Relaxed surfaces of O5Ti4 (I4/m)

Miller indices refer to the conventional cell with roughly a = 6.6 Å, c = 4.1 Å. A slab's termination, or an adsorbate's site, needn't be the most stable one. Unless it was free, the lattice is the bulk crystal's, which may come from another functional.

A (001) slab with N added as an adsorbate (1 N, 20 O and 16 Ti atoms), relaxed in RPBE with the first 18 atoms held:
37
Lattice="6.6903 0 0 0 6.6903 0 0 0 21.0055" pbc="T T F"
O 0 0 5.899
O 2.698 1.214 5.963
O 5.476 2.698 5.963
O 1.214 3.992 5.963
O 3.992 5.476 5.963
Ti 4.72 0.795 6.226
Ti 0.795 1.971 6.226
Ti 5.895 4.72 6.226
Ti 1.971 5.895 6.226
Ti 2.652 1.444 8.05
Ti 5.246 2.652 8.05
Ti 1.444 4.038 8.05
Ti 4.038 5.246 8.05
O 4.614 0.635 8.246
O 0.635 2.077 8.246
O 3.345 3.345 8.172
O 6.056 4.614 8.246
O 2.077 6.056 8.246
O 2.708 1.299 10.232
O 5.451 2.661 10.195
O 1.26 3.987 10.27
O 3.956 5.441 10.295
Ti 4.735 0.749 10.39
Ti 0.714 1.867 10.431
Ti 5.975 4.707 10.436
Ti 1.874 6.025 10.438
O 6.625 6.684 10.35
Ti 2.503 1.272 12.277
Ti 1.285 4.175 12.298
Ti 4.137 5.206 12.304
O 4.5 0.61 12.387
O 0.723 2.173 12.454
O 5.981 4.526 12.48
O 2.097 6.011 12.52
O 3.24 3.428 12.557
Ti 5.364 2.439 13.161
N 5.316 2.463 14.773

A (001) slab with N added as an adsorbate (1 N, 20 O and 16 Ti atoms), relaxed in RPBE with the first 18 atoms held:
37
Lattice="6.6903 0 0 0 6.6903 0 0 0 21.0055" pbc="T T F"
O 0 0 5.899
O 2.698 1.214 5.963
O 5.476 2.698 5.963
O 1.214 3.992 5.963
O 3.992 5.476 5.963
Ti 4.72 0.795 6.226
Ti 0.795 1.971 6.226
Ti 5.895 4.72 6.226
Ti 1.971 5.895 6.226
Ti 2.652 1.444 8.05
Ti 5.246 2.652 8.05
Ti 1.444 4.038 8.05
Ti 4.038 5.246 8.05
O 4.614 0.635 8.246
O 0.635 2.077 8.246
O 3.345 3.345 8.172
O 6.056 4.614 8.246
O 2.077 6.056 8.246
O 3.948 5.383 10.222
O 0.021 0.02 10.308
O 2.688 1.24 10.312
O 5.413 2.675 10.254
O 1.274 4.012 10.258
Ti 4.789 0.609 10.415
Ti 5.965 4.789 10.422
Ti 1.863 5.977 10.398
Ti 0.721 2.01 10.505
Ti 5.427 2.502 12.269
Ti 4.229 5.452 12.256
Ti 2.453 1.421 12.404
O 3.473 3.392 12.375
Ti 1.303 3.955 12.36
O 2.18 5.949 12.394
O 4.515 0.723 12.498
O 6.024 4.541 12.546
O 0.502 1.877 12.598
N 2.608 3.021 13.578

A (001) slab (20 O and 16 Ti atoms), relaxed in RPBE with the first 18 atoms held:
36
Lattice="6.6903 0 0 0 6.6903 0 0 0 21.0055" pbc="T T F"
O 0 0 5.899
O 2.698 1.214 5.963
O 5.476 2.698 5.963
O 1.214 3.992 5.963
O 3.992 5.476 5.963
Ti 4.72 0.795 6.226
Ti 0.795 1.971 6.226
Ti 5.895 4.72 6.226
Ti 1.971 5.895 6.226
Ti 2.652 1.444 8.05
Ti 5.246 2.652 8.05
Ti 1.444 4.038 8.05
Ti 4.038 5.246 8.05
O 4.614 0.635 8.246
O 0.635 2.077 8.246
O 3.345 3.345 8.172
O 6.056 4.614 8.246
O 2.077 6.056 8.246
O 6.679 0.002 10.331
O 2.701 1.263 10.25
O 5.421 2.713 10.265
O 1.28 3.964 10.256
O 3.992 5.426 10.264
Ti 0.688 1.886 10.446
Ti 6.023 4.791 10.448
Ti 1.893 5.987 10.449
Ti 4.77 0.707 10.463
Ti 2.575 1.36 12.272
Ti 5.3 2.526 12.282
Ti 1.366 4.152 12.275
Ti 4.133 5.322 12.277
O 0.663 2.141 12.518
O 6.029 4.547 12.525
O 2.123 6.045 12.541
O 4.575 0.622 12.562
O 3.343 3.348 12.603

A (310) slab (20 O and 16 Ti atoms), relaxed in RPBE:
36
Lattice="4.2036 0 0 2.1018 10.5783 0 0 0 21.2273" pbc="T T F"
O 4.204 6.298 7.247
O 2.102 8.501 7.194
O 4.204 2.027 7.328
O 2.102 4.398 7.333
O 4.204 10.451 7.319
Ti 4.204 3.959 7.499
Ti 4.204 0.077 7.553
Ti 2.102 6.481 7.602
Ti 4.204 8.38 7.64
Ti 4.204 2.206 9.366
Ti 2.102 4.1 9.437
Ti 4.204 6.505 9.409
Ti 4.204 10.508 9.391
O 4.204 4.334 9.516
O 4.204 0.066 9.589
O 2.102 2.037 9.631
O 2.102 6.242 9.608
O 4.204 8.524 9.628
O 2.102 0.079 11.596
O 4.204 2.049 11.639
O 2.102 4.17 11.599
O 4.204 6.451 11.619
O 2.102 8.359 11.711
Ti 2.102 2.186 11.837
Ti 2.102 6.188 11.818
Ti 4.204 8.593 11.791
Ti 2.102 10.488 11.862
Ti 2.102 4.314 13.587
Ti 4.204 6.213 13.625
Ti 4.204 2.038 13.674
Ti 2.102 8.735 13.728
O 4.204 0.089 13.899
O 2.102 2.243 13.909
O 4.204 8.296 13.894
O 4.204 4.193 14.033
O 2.102 6.396 13.98

A (310) slab with N added as an adsorbate (1 N, 40 O and 32 Ti atoms), relaxed in RPBE with the first 36 atoms held:
73
Lattice="8.4073 0 0 2.1018 10.5783 0 0 0 21.2273" pbc="T T F"
O 2.102 8.501 5.944
O 6.305 8.501 5.944
O 4.204 6.298 5.997
O 8.407 6.298 5.997
O 4.204 2.027 6.078
O 8.407 2.027 6.078
O 2.102 4.398 6.083
O 6.305 4.398 6.083
O 4.204 10.451 6.069
O 8.407 10.451 6.069
Ti 4.204 3.959 6.249
Ti 8.407 3.959 6.249
Ti 4.204 0.077 6.303
Ti 8.407 0.077 6.303
Ti 2.102 6.481 6.352
Ti 6.305 6.481 6.352
Ti 4.204 8.38 6.39
Ti 8.407 8.38 6.39
Ti 4.204 2.206 8.116
Ti 8.407 2.206 8.116
Ti 4.204 10.508 8.141
Ti 8.407 10.508 8.141
Ti 2.102 4.1 8.187
Ti 6.305 4.1 8.187
Ti 4.204 6.505 8.159
Ti 8.407 6.505 8.159
O 4.204 0.066 8.339
O 8.407 0.066 8.339
O 4.204 4.334 8.266
O 8.407 4.334 8.266
O 2.102 2.037 8.381
O 6.305 2.037 8.381
O 2.102 6.242 8.358
O 6.305 6.242 8.358
O 4.204 8.524 8.378
O 8.407 8.524 8.378
O 2.098 0.078 10.349
O 6.302 0.083 10.342
O 6.312 4.185 10.345
O 4.199 2.053 10.383
O 8.411 2.065 10.376
O 2.099 4.161 10.384
O 4.203 6.464 10.404
O 8.439 6.461 10.354
O 2.079 8.376 10.439
O 6.282 8.362 10.437
Ti 4.164 8.587 10.525
Ti 8.401 8.6 10.507
Ti 2.102 2.2 10.573
Ti 6.299 2.194 10.577
Ti 2.125 6.157 10.556
Ti 6.33 6.202 10.556
Ti 2.098 10.51 10.589
Ti 6.3 10.491 10.582
Ti 6.42 4.304 12.327
Ti 4.245 1.919 12.42
Ti 8.415 2.006 12.415
Ti 2.051 4.372 12.446
Ti 8.284 6.261 12.364
Ti 6.274 8.677 12.446
Ti 4.081 6.255 12.517
Ti 2.054 8.73 12.455
O 4.194 0.022 12.63
O 8.403 0.082 12.632
O 2.139 2.274 12.628
O 1.967 6.576 12.633
O 4.166 8.324 12.621
O 8.335 8.338 12.612
O 6.35 2.216 12.655
O 4.359 4.058 12.722
O 6.211 6.377 12.714
O 8.43 4.217 12.793
N 3.544 4.823 13.743

A (310) slab with N added as an adsorbate (1 N, 40 O and 32 Ti atoms), relaxed in RPBE with the first 36 atoms held:
73
Lattice="8.4073 0 0 2.1018 10.5783 0 0 0 21.2273" pbc="T T F"
O 2.102 8.501 5.944
O 6.305 8.501 5.944
O 4.204 6.298 5.997
O 8.407 6.298 5.997
O 4.204 2.027 6.078
O 8.407 2.027 6.078
O 2.102 4.398 6.083
O 6.305 4.398 6.083
O 4.204 10.451 6.069
O 8.407 10.451 6.069
Ti 4.204 3.959 6.249
Ti 8.407 3.959 6.249
Ti 4.204 0.077 6.303
Ti 8.407 0.077 6.303
Ti 2.102 6.481 6.352
Ti 6.305 6.481 6.352
Ti 4.204 8.38 6.39
Ti 8.407 8.38 6.39
Ti 4.204 2.206 8.116
Ti 8.407 2.206 8.116
Ti 4.204 10.508 8.141
Ti 8.407 10.508 8.141
Ti 2.102 4.1 8.187
Ti 6.305 4.1 8.187
Ti 4.204 6.505 8.159
Ti 8.407 6.505 8.159
O 4.204 0.066 8.339
O 8.407 0.066 8.339
O 4.204 4.334 8.266
O 8.407 4.334 8.266
O 2.102 2.037 8.381
O 6.305 2.037 8.381
O 2.102 6.242 8.358
O 6.305 6.242 8.358
O 4.204 8.524 8.378
O 8.407 8.524 8.378
O 2.101 0.07 10.349
O 6.307 0.063 10.35
O 2.101 4.205 10.341
O 6.307 4.173 10.338
O 4.201 2.04 10.387
O 8.413 2.024 10.384
O 4.21 6.441 10.37
O 8.401 6.44 10.376
O 6.306 8.337 10.434
O 2.101 8.41 10.525
Ti 4.241 8.579 10.535
Ti 8.369 8.576 10.537
Ti 2.105 10.43 10.532
Ti 2.107 2.225 10.576
Ti 6.304 2.2 10.587
Ti 6.302 6.175 10.556
Ti 2.105 6.25 10.569
Ti 6.302 10.462 10.584
Ti 2.111 4.303 12.33
Ti 6.299 4.275 12.324
O 8.411 0.157 12.406
Ti 4.204 2.046 12.424
Ti 8.396 2.13 12.415
Ti 4.188 6.223 12.39
Ti 8.425 6.23 12.397
Ti 6.304 8.767 12.483
O 4.199 0.106 12.622
O 2.107 2.25 12.642
O 4.268 8.267 12.558
O 8.344 8.266 12.56
O 6.297 2.226 12.661
O 2.104 6.395 12.682
O 6.307 6.354 12.688
O 4.202 4.194 12.754
O 8.409 4.202 12.757
Ti 2.108 8.724 13.265
N 2.108 8.741 14.879

A (310) slab (40 O and 32 Ti atoms), relaxed in RPBE with the first 36 atoms held:
72
Lattice="8.4073 0 0 2.1018 10.5783 0 0 0 21.2273" pbc="T T F"
O 2.102 8.501 5.944
O 6.305 8.501 5.944
O 4.204 6.298 5.997
O 8.407 6.298 5.997
O 4.204 2.027 6.078
O 8.407 2.027 6.078
O 2.102 4.398 6.083
O 6.305 4.398 6.083
O 4.204 10.451 6.069
O 8.407 10.451 6.069
Ti 4.204 3.959 6.249
Ti 8.407 3.959 6.249
Ti 4.204 0.077 6.303
Ti 8.407 0.077 6.303
Ti 2.102 6.481 6.352
Ti 6.305 6.481 6.352
Ti 4.204 8.38 6.39
Ti 8.407 8.38 6.39
Ti 4.204 2.206 8.116
Ti 8.407 2.206 8.116
Ti 4.204 10.508 8.141
Ti 8.407 10.508 8.141
Ti 2.102 4.1 8.187
Ti 6.305 4.1 8.187
Ti 4.204 6.505 8.159
Ti 8.407 6.505 8.159
O 4.204 0.066 8.339
O 8.407 0.066 8.339
O 4.204 4.334 8.266
O 8.407 4.334 8.266
O 2.102 2.037 8.381
O 6.305 2.037 8.381
O 2.102 6.242 8.358
O 6.305 6.242 8.358
O 4.204 8.524 8.378
O 8.407 8.524 8.378
O 2.102 0.08 10.349
O 6.306 0.081 10.349
O 2.103 4.174 10.346
O 6.305 4.175 10.347
O 4.204 2.05 10.383
O 8.407 2.052 10.382
O 4.203 6.45 10.364
O 8.407 6.452 10.365
O 6.306 8.36 10.448
O 2.102 8.357 10.46
Ti 4.207 8.591 10.533
Ti 8.405 8.593 10.532
Ti 2.102 2.193 10.586
Ti 6.307 2.193 10.586
Ti 2.102 6.191 10.564
Ti 6.304 6.193 10.564
Ti 2.102 10.49 10.602
Ti 6.305 10.489 10.598
Ti 2.103 4.309 12.334
Ti 6.304 4.311 12.334
Ti 4.202 2.039 12.416
Ti 8.407 2.049 12.415
Ti 4.203 6.221 12.373
Ti 8.409 6.219 12.374
Ti 2.101 8.748 12.472
Ti 6.304 8.736 12.468
O 4.203 0.09 12.636
O 8.407 0.097 12.639
O 4.199 8.307 12.635
O 8.412 8.305 12.634
O 2.103 2.245 12.663
O 6.303 2.247 12.662
O 2.102 6.394 12.721
O 6.306 6.399 12.723
O 4.204 4.2 12.777
O 8.407 4.2 12.777
